Relaxed structures: I4/mcm Zr2Si(001) on F-43m YPtSb(100)

1 cell of Zr2Si(001) on 2 of YPtSb(100), with [010] along [001]; the film is strained by −0.8% and −0.8% in the plane and +0.7% along its normal. The learned potential PET-MAD placed the film on the substrate, for up to three pairs of terminations. DFT then relaxed up to 6 Å on each side of the interface, with the rest of the substrate held and the rest of the film rigid, and the same atoms of each slab alone.

The interface (14 Pt, 14 Sb, 10 Si, 14 Y and 20 Zr atoms), relaxed in r2SCAN+rVV10:
72
Lattice="4.6425 4.6425 0 -4.6425 4.6425 0 0 0 50.4" pbc="T T F"
Pt 0.003 2.327 7.429
Sb -2.248 6.967 8.516
Sb 2.256 6.968 8.511
Y 0.005 4.763 8.571
Y 0.004 9.173 8.57
Pt -2.323 4.646 10.193
Pt 2.321 4.645 10.194
Y -2.32 2.324 11.836
Y 2.325 2.325 11.838
Sb -4.639 4.644 11.834
Sb 0.003 4.645 11.834
Pt 0 2.321 13.461
Pt 0 6.964 13.461
Y 0 0 15.102
Sb -2.321 2.321 15.102
Sb 2.321 2.321 15.102
Y 0 4.643 15.102
Pt -2.321 4.643 16.743
Pt 2.321 4.643 16.743
Sb 0 0 18.385
Y -2.321 2.321 18.385
Y 2.321 2.321 18.385
Sb 0 4.643 18.385
Pt 0 2.321 20.026
Pt 0 6.964 20.026
Y 0 0 21.667
Sb -2.321 2.321 21.667
Sb 2.321 2.321 21.667
Y 0 4.643 21.667
Pt -2.321 4.643 23.309
Pt 2.321 4.643 23.309
Y 2.307 2.315 24.948
Sb -0.009 4.648 24.939
Sb -0.016 9.268 24.942
Y 2.303 6.964 24.957
Pt -0.015 2.307 26.518
Pt -0.02 6.956 26.566
Y 0.113 4.546 28.219
Y 4.43 4.707 28.229
Sb -2.315 6.913 28.203
Sb 2.214 7.018 28.306
Pt -2.328 4.711 29.878
Zr -1.378 2.409 31.232
Zr 1.727 2.456 31.192
Zr 0.147 5.583 31.406
Zr 0.134 8.513 31.468
Si -2.173 4.739 32.577
Si 2.462 4.743 32.632
Zr 0.151 0.951 33.927
Zr 0.133 3.878 33.916
Zr -1.341 7.041 33.922
Zr 1.623 7.063 33.922
Si -2.177 4.731 35.285
Si 2.459 4.731 35.271
Zr -1.321 2.415 36.598
Zr 1.6 2.406 36.597
Zr 0.136 5.592 36.598
Zr 0.145 8.514 36.598
Si -2.181 4.732 37.931
Si 2.462 4.732 37.925
Zr 0.139 0.955 39.272
Zr 0.142 3.868 39.274
Zr -1.316 7.053 39.274
Zr 1.596 7.053 39.274
Si -2.182 4.732 40.568
Si 2.46 4.734 40.568
Zr -1.391 2.411 41.919
Zr 1.671 2.411 41.918
Zr 0.139 5.52 41.921
Zr 0.139 8.589 41.918
Si -2.185 4.734 43.028
Si 2.462 4.732 43.029

The slab of F-43m YPtSb(100) alone (14 Pt, 14 Sb and 14 Y atoms), relaxed in r2SCAN+rVV10:
42
Lattice="4.6425 4.6425 0 -4.6425 4.6425 0 0 0 35.84" pbc="T T F"
Pt 0.003 2.327 6.961
Sb -2.248 6.967 8.047
Sb 2.256 6.968 8.042
Y 0.005 4.763 8.102
Y 0.004 9.173 8.101
Pt -2.323 4.646 9.724
Pt 2.321 4.645 9.725
Y -2.32 2.324 11.368
Y 2.325 2.325 11.369
Sb -4.639 4.644 11.366
Sb 0.003 4.645 11.365
Pt 0 2.321 12.992
Pt 0 6.964 12.992
Y 0 0 14.633
Sb -2.321 2.321 14.633
Sb 2.321 2.321 14.633
Y 0 4.643 14.633
Pt -2.321 4.643 16.275
Pt 2.321 4.643 16.275
Sb 0 0 17.916
Y -2.321 2.321 17.916
Y 2.321 2.321 17.916
Sb 0 4.643 17.916
Pt 0 2.321 19.558
Pt 0 6.964 19.558
Y 0 0 21.199
Sb -2.321 2.321 21.199
Sb 2.321 2.321 21.199
Y 0 4.643 21.199
Pt -2.321 4.643 22.84
Pt 2.321 4.643 22.84
Y -2.321 2.329 24.482
Sb 0.006 4.642 24.477
Sb 4.638 4.642 24.477
Y -2.321 6.956 24.482
Pt 0 2.321 26.082
Pt 0 6.963 26.082
Y 0.133 4.642 27.732
Y 4.512 4.642 27.731
Sb 2.322 2.399 27.801
Sb 2.322 6.885 27.801
Pt -2.321 4.643 28.841

The strained slab of I4/mcm Zr2Si(001) alone (10 Si and 20 Zr atoms), relaxed in r2SCAN+rVV10:
30
Lattice="4.6425 4.6425 0 -4.6425 4.6425 0 0 0 25.6" pbc="T T F"
Zr -1.395 2.394 6.948
Zr 1.577 2.394 6.948
Zr 0.091 5.55 6.948
Zr 0.091 8.522 6.948
Si -2.23 4.715 8.182
Si 2.412 4.715 8.181
Zr 0.09 0.922 9.506
Zr 0.091 3.866 9.506
Zr -1.381 7.037 9.506
Zr 1.563 7.036 9.506
Si -2.23 4.715 10.862
Si 2.412 4.715 10.867
Zr -1.37 2.398 12.194
Zr 1.55 2.39 12.193
Zr 0.087 5.576 12.193
Zr 0.096 8.498 12.193
Si -2.23 4.715 13.526
Si 2.412 4.715 13.521
Zr 0.09 0.938 14.867
Zr 0.093 3.852 14.869
Zr -1.366 7.037 14.869
Zr 1.546 7.036 14.869
Si -2.231 4.716 16.163
Si 2.411 4.717 16.163
Zr -1.44 2.395 17.514
Zr 1.621 2.394 17.513
Zr 0.09 5.503 17.516
Zr 0.089 8.573 17.513
Si -2.235 4.717 18.623
Si 2.412 4.716 18.624

The interface (14 Pt, 14 Sb, 10 Si, 14 Y and 20 Zr atoms), relaxed in r2SCAN+rVV10:
72
Lattice="4.6425 4.6425 0 -4.6425 4.6425 0 0 0 50.4" pbc="T T F"
Pt 0.003 2.327 7.362
Sb -2.248 6.967 8.448
Sb 2.256 6.968 8.443
Y 0.005 4.763 8.503
Y 0.004 9.173 8.503
Pt -2.323 4.646 10.126
Pt 2.321 4.645 10.126
Y -2.32 2.324 11.769
Y 2.325 2.325 11.77
Sb -4.639 4.644 11.767
Sb 0.003 4.645 11.767
Pt 0 2.321 13.393
Pt 0 6.964 13.393
Y 0 0 15.035
Sb -2.321 2.321 15.035
Sb 2.321 2.321 15.035
Y 0 4.643 15.035
Pt -2.321 4.643 16.676
Pt 2.321 4.643 16.676
Sb 0 0 18.317
Y -2.321 2.321 18.317
Y 2.321 2.321 18.317
Sb 0 4.643 18.317
Pt 0 2.321 19.959
Pt 0 6.964 19.959
Y 0 0 21.6
Sb -2.321 2.321 21.6
Sb 2.321 2.321 21.6
Y 0 4.643 21.6
Pt -2.321 4.643 23.241
Pt 2.321 4.643 23.241
Sb -0.003 0.004 24.892
Y -2.31 2.323 24.865
Y 2.311 2.317 24.878
Sb 0.008 4.645 24.886
Pt -0.035 2.317 26.522
Pt 0.032 6.976 26.473
Sb -2.309 6.883 28.057
Sb -2.329 2.481 28.17
Y 4.433 4.595 28.236
Y 0.137 4.686 28.206
Pt -2.383 4.843 29.879
Si 2.2 5.193 30.223
Zr -1.796 7.342 31.113
Zr -0.079 1.274 31.423
Zr 1.36 7.444 31.383
Zr -0.14 4.28 31.492
Si -2.449 5.087 32.723
Si 2.218 5.085 32.715
Zr -1.577 2.76 34.019
Zr 1.35 2.759 33.996
Zr -0.117 5.95 34.012
Zr -0.128 8.875 34.006
Si -2.445 5.09 35.351
Si 2.2 5.074 35.352
Zr -0.124 1.301 36.673
Zr -0.115 4.223 36.673
Zr -1.581 7.409 36.673
Zr 1.34 7.4 36.672
Si -2.441 5.083 38.016
Si 2.201 5.084 37.978
Zr -1.585 2.763 39.347
Zr 1.346 2.763 39.349
Zr -0.12 5.941 39.346
Zr -0.119 8.872 39.348
Si 2.201 5.084 40.636
Si -2.442 5.086 40.657
Zr -0.123 1.26 41.924
Zr -0.122 4.267 41.919
Zr -1.619 7.408 41.922
Zr 1.384 7.406 41.921
Si 2.197 5.087 43.09

The strained slab of I4/mcm Zr2Si(001) alone (10 Si and 20 Zr atoms), relaxed in r2SCAN+rVV10:
30
Lattice="4.6425 4.6425 0 -4.6425 4.6425 0 0 0 25.92" pbc="T T F"
Si 2.204 5.083 6.516
Zr -0.105 1.258 7.702
Zr -0.13 4.264 7.702
Zr -1.619 7.392 7.703
Zr 1.384 7.416 7.703
Si -2.439 5.083 8.957
Si 2.204 5.082 8.962
Zr -1.584 2.758 10.274
Zr 1.35 2.765 10.275
Zr -0.114 5.936 10.275
Zr -0.121 8.871 10.275
Si -2.439 5.083 11.632
Si 2.204 5.083 11.646
Zr -0.121 1.3 12.963
Zr -0.113 4.222 12.963
Zr -1.578 7.408 12.963
Zr 1.342 7.399 12.962
Si -2.438 5.082 14.305
Si 2.204 5.083 14.268
Zr -1.582 2.761 15.637
Zr 1.349 2.762 15.639
Zr -0.117 5.94 15.636
Zr -0.116 8.871 15.638
Si -2.439 5.085 16.946
Si 2.204 5.083 16.926
Zr -0.12 1.259 18.214
Zr -0.12 4.266 18.209
Zr -1.616 7.407 18.212
Zr 1.387 7.405 18.211
Si 2.2 5.086 19.38

The interface (14 Pt, 14 Sb, 10 Si, 14 Y and 20 Zr atoms), relaxed in r2SCAN+rVV10:
72
Lattice="4.6425 4.6425 0 -4.6425 4.6425 0 0 0 48" pbc="T T F"
Pt 0.003 2.327 6.537
Sb -2.248 6.967 7.623
Sb 2.256 6.968 7.618
Y 0.005 4.763 7.678
Y 0.004 9.173 7.678
Pt -2.323 4.646 9.3
Pt 2.321 4.645 9.301
Y -2.32 2.324 10.944
Y 2.325 2.325 10.945
Sb -4.639 4.644 10.941
Sb 0.003 4.645 10.941
Pt 0 2.321 12.568
Pt 0 6.964 12.568
Y 0 0 14.209
Sb -2.321 2.321 14.209
Sb 2.321 2.321 14.209
Y 0 4.643 14.209
Pt -2.321 4.643 15.851
Pt 2.321 4.643 15.851
Sb 0 0 17.492
Y -2.321 2.321 17.492
Y 2.321 2.321 17.492
Sb 0 4.643 17.492
Pt 0 2.321 19.133
Pt 0 6.964 19.133
Y 0 0 20.775
Sb -2.321 2.321 20.775
Sb 2.321 2.321 20.775
Y 0 4.643 20.775
Pt -2.321 4.643 22.416
Pt 2.321 4.643 22.416
Y 2.306 2.313 24.021
Y 2.305 6.972 24.021
Sb 0.002 4.642 24.113
Sb 4.617 4.643 24.097
Pt -0.01 2.33 25.696
Pt -0.009 6.955 25.697
Sb -2.333 2.44 27.184
Sb -2.333 6.844 27.182
Y 4.325 4.642 27.501
Y 0.222 4.642 27.649
Pt -2.44 4.644 28.898
Si 1.163 2.248 29.74
Si 1.162 7.041 29.741
Zr -1.116 3.116 30.935
Zr 2.021 4.645 30.934
Zr -1.116 6.172 30.936
Zr -4.372 4.645 31.086
Si 1.206 2.312 32.299
Si 1.206 6.977 32.299
Zr -1.142 1.461 33.613
Zr -2.596 4.645 33.595
Zr 0.328 4.644 33.566
Zr -1.143 7.828 33.613
Si 1.179 2.324 34.938
Si 1.179 6.966 34.932
Zr -1.147 3.184 36.265
Zr -4.325 4.64 36.264
Zr 2.039 4.649 36.266
Zr -1.138 6.106 36.265
Si 1.179 2.323 37.599
Si 1.18 6.966 37.604
Zr -1.141 1.482 38.945
Zr -2.622 4.646 38.946
Zr 0.336 4.645 38.947
Zr -1.144 7.809 38.945
Si 1.176 2.325 40.234
Si 1.18 6.966 40.232
Zr -1.145 3.184 41.477
Zr -4.327 4.644 41.472
Zr 2.036 4.643 41.476
Zr -1.142 6.112 41.471

The strained slab of I4/mcm Zr2Si(001) alone (10 Si and 20 Zr atoms), relaxed in r2SCAN+rVV10:
30
Lattice="4.6425 4.6425 0 -4.6425 4.6425 0 0 0 25.6" pbc="T T F"
Si 1.149 2.325 6.969
Si 1.149 6.967 6.969
Zr -1.172 3.125 8.097
Zr -4.293 4.646 8.097
Zr 1.949 4.646 8.097
Zr -1.172 6.167 8.097
Si 1.149 2.325 9.418
Si 1.149 6.967 9.419
Zr -1.171 1.46 10.73
Zr -2.629 4.646 10.73
Zr 0.285 4.645 10.73
Zr -1.173 7.832 10.73
Si 1.15 2.325 12.079
Si 1.149 6.967 12.073
Zr -1.176 3.185 13.407
Zr -4.355 4.641 13.406
Zr 2.01 4.65 13.407
Zr -1.167 6.107 13.407
Si 1.15 2.324 14.741
Si 1.15 6.967 14.745
Zr -1.17 1.483 16.087
Zr -2.651 4.647 16.088
Zr 0.307 4.646 16.089
Zr -1.173 7.81 16.087
Si 1.147 2.326 17.376
Si 1.15 6.968 17.374
Zr -1.175 3.185 18.619
Zr -4.357 4.645 18.614
Zr 2.007 4.644 18.617
Zr -1.171 6.113 18.613
